Relaxed surfaces of Pb4Ti2Sb2O13 (P1)

Miller indices refer to the conventional cell with roughly a = 7.3 Å, b = 7.4 Å, c = 7.4 Å, alpha = 60.0°, beta = 60.1°, gamma = 90.0°. A slab's termination, or an adsorbate's site, needn't be the most stable one. Unless it was free, the lattice is the bulk crystal's, which may come from another functional.

A (001) slab (26 O, 8 Pb, 4 Sb and 4 Ti atoms), relaxed in r2SCAN+rVV10 with the first 18 atoms held:
42
Lattice="7.369 0 0 0.0034 7.3623 0 0 0 25.7926" pbc="T T F"
Pb 5.667 3.718 10.701
O 3.693 0.004 11.343
O 1.46 1.425 11.921
O 5.935 1.444 11.884
O 3.712 3.698 11.914
O 1.457 5.932 11.916
O 5.941 5.913 11.881
O 7.313 3.669 12.55
Pb 3.634 1.809 13.211
Ti 0.013 1.937 13.182
Pb 3.637 5.562 13.243
Ti 0.014 5.594 13.262
O 7.322 7.345 13.904
O 1.43 2.279 14.482
O 5.974 2.255 14.525
O 1.434 5.074 14.473
O 5.967 5.096 14.513
O 3.696 3.685 15.032
O 3.672 7.357 7.399
O 3.689 3.683 7.958
Ti 3.688 1.713 8.209
Ti 3.69 5.645 8.208
O 5.065 1.433 9.302
O 2.317 1.458 9.329
O 2.319 5.897 9.336
O 5.067 5.92 9.31
O 0.019 7.361 9.854
Sb 1.8 0.002 10.612
Sb 5.593 0.002 10.617
Pb 1.703 3.714 10.725
Pb 5.504 0.048 15.726
Pb 1.905 0.03 15.804
Sb 1.875 3.684 15.875
Sb 5.519 3.686 15.872
O 0.016 3.674 16.59
O 0.002 0.017 16.995
O 2.041 2.142 17.079
O 5.341 2.156 17.094
O 2.03 5.222 17.078
O 5.348 5.198 17.103
Pb 7.356 1.944 18.213
Pb 7.352 5.439 18.203

A (021) slab (39 O, 12 Pb, 6 Sb and 6 Ti atoms), relaxed in r2SCAN+rVV10 with the first 25 atoms held:
63
Lattice="7.3623 0 0 -0.0006 10.4001 0 0 0 26.5527" pbc="T T F"
Sb 0.005 2.56 11.428
Sb 3.686 7.754 11.426
Pb 3.723 2.421 11.497
Pb 0.041 7.852 11.561
O 2.236 9.032 11.834
O 5.129 9.035 11.83
O 1.419 1.264 11.86
O 5.941 1.275 11.868
O 3.669 0.655 13.214
Pb 1.814 5.162 13.213
Pb 5.567 5.193 13.214
O 7.355 9.701 13.206
Ti 1.918 0.013 13.276
O 0.01 3.294 13.273
O 3.703 3.865 13.29
O 3.69 6.982 13.274
Ti 5.623 10.333 13.276
O 1.399 1.224 14.696
O 5.967 1.233 14.693
O 2.256 9.067 14.719
O 5.112 9.073 14.724
Sb 0.007 2.554 15.11
Sb 3.687 7.76 15.113
Pb 3.724 2.652 15.245
Pb 0.043 7.622 15.182
O 2.314 8.632 7.06
O 5.263 8.861 7.516
Pb 0.247 7.485 7.643
Sb 3.756 7.701 7.855
O 5.045 6.237 8.125
O 2.307 6.315 8.275
O 7.351 5.464 9.358
Pb 5.528 10.303 9.377
Pb 1.708 0.219 9.63
O 0.039 1.759 9.627
O 3.684 4.413 9.617
Ti 5.512 5.233 9.649
O 3.645 8.48 9.635
O 0.07 9.004 9.619
Ti 2.019 5.158 9.713
O 5.119 6.457 10.981
O 1.451 3.869 11.103
O 5.908 3.875 11.078
O 2.303 6.406 11.057
O 1.455 3.826 15.546
O 2.284 6.438 15.504
O 5.923 3.841 15.557
O 5.111 6.473 15.566
Ti 1.969 5.227 16.846
Pb 1.765 0.168 16.867
O 0.021 1.69 16.91
O 3.697 4.45 16.866
Ti 5.481 5.259 16.884
O 3.632 8.444 16.917
O 0.011 5.685 17.039
O 0.091 8.976 16.967
Pb 5.6 10.382 17.032
O 2.339 6.261 18.326
O 5.052 6.193 18.429
Sb 3.767 7.697 18.699
Pb 0.191 7.558 18.961
O 5.297 8.802 19.054
O 2.315 8.648 19.454
